Relaxed structures: Cmc21 WP2(010) on Pm-3m LuMg(100)

5 cells of WP2(010) on 6 of LuMg(100), with [201] along [012]; the film is strained by +4.6% and +0.1% in the plane and −1.1% along its normal. The learned potential PET-MAD placed the film on the substrate, for up to three pairs of terminations. DFT then relaxed up to 6 Å on each side of the interface, with the rest of the substrate held and the rest of the film rigid, and the same atoms of each slab alone.

The interface (24 Lu, 24 Mg, 60 P and 30 W atoms), relaxed in r2SCAN+rVV10:
138
Lattice="3.7097 7.4193 0 -7.4193 7.4193 0 0 0 43.2" pbc="T T F"
Mg -1.854 5.561 6.666
Mg 1.855 5.561 6.666
Mg -5.564 9.27 6.666
Mg -1.854 9.27 6.666
Mg 1.855 9.27 6.666
Mg -1.854 12.98 6.666
Lu -3.709 3.709 8.566
Lu 0.001 3.709 8.566
Lu -7.418 7.418 8.566
Lu -3.709 7.418 8.566
Lu 0.001 7.418 8.566
Lu -3.709 11.128 8.566
Mg -1.853 1.853 10.415
Mg -5.563 5.562 10.415
Mg -1.853 5.562 10.415
Mg 1.857 5.562 10.415
Mg -5.563 9.272 10.415
Mg -1.853 9.272 10.415
Lu 0 0 12.231
Lu -3.71 3.71 12.231
Lu 0 3.71 12.231
Lu -3.71 7.419 12.231
Lu 0 7.419 12.231
Lu -3.71 11.129 12.231
Mg -1.855 1.855 14.085
Mg -5.564 5.564 14.085
Mg -1.855 5.564 14.085
Mg 1.855 5.564 14.085
Mg -5.565 9.274 14.085
Mg -1.855 9.274 14.085
Lu -3.667 3.719 15.943
Lu -0.032 3.742 15.905
Lu -3.704 7.369 15.92
Lu -0.014 7.432 15.936
Lu -3.709 11.19 15.885
Lu -3.703 14.774 15.898
Mg -5.567 9.288 17.668
Mg -1.768 1.801 17.815
Mg -5.501 5.516 17.825
Mg 1.78 5.564 17.803
Mg -1.924 9.32 17.75
Mg -1.844 5.593 17.901
Lu -7.313 7.345 19.798
Lu 0.077 10.996 19.801
Lu -3.862 11.235 19.875
Lu -0.011 7.511 19.963
Lu -3.751 7.473 20.066
P -5.629 9.318 20.124
Lu -0.022 3.791 20.218
P -1.979 9.419 20.268
P 1.989 9.129 20.376
P -1.923 5.657 20.567
P -1.869 12.832 21.063
P 1.775 5.4 22.181
W -3.385 4.791 22.45
W 2.426 7.772 22.44
P -6.415 6.963 22.54
W -5.571 9.276 22.501
P -0.249 9.806 22.51
W -2.551 10.755 22.462
P -1.07 3.777 22.621
W -0.539 6.201 22.552
P -3.306 8.325 22.576
P 0.006 1.654 24.128
P -4.37 10.615 24.116
P -2.296 6.102 24.197
P 0.753 7.594 24.162
P -1.46 12.077 24.175
W -3.783 12.972 24.343
W -2.305 2.579 24.391
W 0.696 4.056 24.351
W -4.556 7.047 24.396
W -1.557 8.513 24.355
P 1.505 6.125 25.54
P -1.466 4.646 25.57
P -6.695 7.613 25.567
P -3.711 9.122 25.555
P -0.755 10.585 25.567
P 1.107 3.196 26.677
P -4.087 6.163 26.677
P -1.119 7.647 26.677
P 1.849 9.131 26.677
P -3.345 12.099 26.677
W 0.278 1.113 27.853
W -1.948 5.565 27.853
W 1.02 7.049 27.853
W -4.174 10.017 27.853
W -1.206 11.5 27.853
P -2.592 3.136 28.122
P 0.376 4.619 28.122
P -4.818 7.587 28.122
P -1.85 9.071 28.122
P -4.076 13.523 28.122
P -3.705 5.362 29.63
P -0.737 6.845 29.63
P 2.231 8.329 29.63
P -5.931 9.813 29.63
P -2.963 11.297 29.63
W -0.834 3.34 29.898
W 2.134 4.824 29.898
W -6.027 6.308 29.898
W -3.06 7.792 29.898
W -0.092 9.276 29.898
P -2.97 3.94 31.075
P -0.002 5.424 31.075
P 2.965 6.908 31.075
P -5.196 8.391 31.075
P -2.228 9.875 31.075
P -0.37 2.428 32.191
P -2.595 6.88 32.191
P 0.372 8.364 32.191
P -4.821 11.331 32.191
P -1.854 12.815 32.191
W -3.424 4.832 33.402
W -0.456 6.316 33.402
W 2.511 7.8 33.402
W -5.65 9.284 33.402
W -2.682 10.768 33.402
P -1.107 3.908 33.568
P 1.861 5.391 33.568
P -6.3 6.875 33.568
P -3.332 8.359 33.568
P -0.365 9.843 33.568
P 0.025 1.636 35.299
W -2.318 2.624 35.251
W 0.649 4.108 35.251
P -2.201 6.088 35.299
W -4.544 7.076 35.251
P 0.767 7.572 35.299
W -1.576 8.56 35.251
P -4.427 10.539 35.299
P -1.459 12.023 35.299
W -3.802 13.011 35.251
P -1.395 4.486 36.62
P 1.573 5.97 36.62
P -6.588 7.454 36.62
P -3.621 8.938 36.62
P -0.653 10.422 36.62

The strained slab of Cmc21 WP2(010) alone (60 P and 30 W atoms), relaxed in r2SCAN+rVV10:
90
Lattice="3.7097 7.4193 0 -7.4193 7.4193 0 0 0 28.8" pbc="T T F"
P -0.319 2.328 6.652
P -2.545 6.78 6.652
P 0.423 8.264 6.652
P -4.77 11.231 6.652
P -1.803 12.715 6.652
W -3.446 4.865 7.965
W -0.478 6.349 7.965
W 2.49 7.833 7.965
W -5.672 9.317 7.965
W -2.704 10.801 7.965
P -1.097 3.865 8.055
P 1.87 5.349 8.055
P -6.291 6.833 8.055
P -3.323 8.317 8.055
P -0.355 9.8 8.055
P 0.011 1.652 9.692
P -2.215 6.103 9.692
P 0.753 7.587 9.692
P -4.441 10.555 9.692
P -1.473 12.039 9.692
W -2.315 2.6 9.877
W 0.653 4.084 9.877
W -4.541 7.051 9.877
W -1.573 8.535 9.877
W -3.799 12.987 9.877
P -1.491 4.66 11.099
P 1.476 6.144 11.099
P -6.685 7.628 11.099
P -3.717 9.111 11.099
P -0.749 10.595 11.099
P 1.096 3.211 12.201
P -4.098 6.179 12.201
P -1.13 7.663 12.201
P 1.838 9.146 12.201
P -3.356 12.114 12.201
W 0.267 1.129 13.377
W -1.959 5.58 13.377
W 1.009 7.064 13.377
W -4.185 10.032 13.377
W -1.217 11.516 13.377
P -2.603 3.151 13.646
P 0.365 4.635 13.646
P -4.829 7.602 13.646
P -1.861 9.086 13.646
P -4.087 13.538 13.646
P -3.716 5.377 15.154
P -0.748 6.86 15.154
P 2.22 8.344 15.154
P -5.942 9.828 15.154
P -2.974 11.312 15.154
W -0.845 3.355 15.422
W 2.123 4.839 15.422
W -6.038 6.323 15.422
W -3.07 7.807 15.422
W -0.103 9.291 15.422
P -2.981 3.955 16.599
P -0.013 5.439 16.599
P 2.954 6.923 16.599
P -5.207 8.407 16.599
P -2.239 9.89 16.599
P -0.381 2.443 17.715
P -2.606 6.895 17.715
P 0.361 8.379 17.715
P -4.832 11.347 17.715
P -1.864 12.83 17.715
W -3.435 4.848 18.926
W -0.467 6.332 18.926
W 2.5 7.815 18.926
W -5.661 9.299 18.926
W -2.693 10.783 18.926
P -1.118 3.923 19.092
P 1.85 5.407 19.092
P -6.311 6.89 19.092
P -3.343 8.374 19.092
P -0.376 9.858 19.092
P 0.014 1.651 20.823
W -2.329 2.64 20.775
W 0.639 4.123 20.775
P -2.212 6.103 20.823
W -4.555 7.091 20.775
P 0.756 7.587 20.823
W -1.587 8.575 20.775
P -4.437 10.555 20.823
P -1.47 12.038 20.823
W -3.813 13.027 20.775
P -1.406 4.502 22.145
P 1.562 5.985 22.145
P -6.599 7.469 22.145
P -3.632 8.953 22.145
P -0.664 10.437 22.145
